Relaxed point defects in Al2ZnSnP4 (I-4)

Each is one defect in a periodic cell, named by the atoms that it adds and removes. Nearby atoms may have rearranged, and its site needn't be the most stable one. Unless it was free, the lattice is the bulk crystal's, which may come from another functional.

One interstitial H atom (Al8HP16Sn4Zn4), relaxed in r2SCAN+rVV10 with the lattice free:
33
Lattice="5.5698 5.5611 -0.0097 5.6069 -5.5982 -0.0191 -16.736 0.0461 -11.0819" pbc="T T T"
Al -11.167 -0.038 -11.094
P -6.699 -1.552 -9.864
P -9.87 1.353 -9.668
P -9.826 -4.272 -9.625
P -12.493 -1.332 -9.628
H -7.64 -0.691 -9.226
Al -5.591 2.773 -8.35
Zn -2.781 -0.042 -8.333
Al -5.529 -2.858 -8.245
Zn -8.724 0.325 -7.941
P -4.087 -1.495 -6.987
P -1.476 1.421 -6.998
P -4.168 4.062 -6.959
P -7.012 1.497 -6.944
Al -2.779 -2.81 -5.516
Sn -0.034 -0.052 -5.52
Sn -5.559 -0.034 -5.542
Al -2.789 2.748 -5.545
P -4.116 1.437 -4.083
P 1.469 1.403 -4.098
P -1.462 4.073 -4.11
P -1.48 -1.499 -4.041
Zn 0.019 -2.841 -2.782
Al 2.819 -0.07 -2.823
Al -2.806 -0.022 -2.755
Zn -0.003 2.745 -2.79
P 4.28 -4.307 -1.475
P 1.368 -1.375 -1.495
P 6.898 -1.37 -1.478
P 4.28 1.227 -1.496
Al 0.085 0 -0.089
Sn 2.72 2.641 -0.117
Sn 2.818 -2.837 -0.032
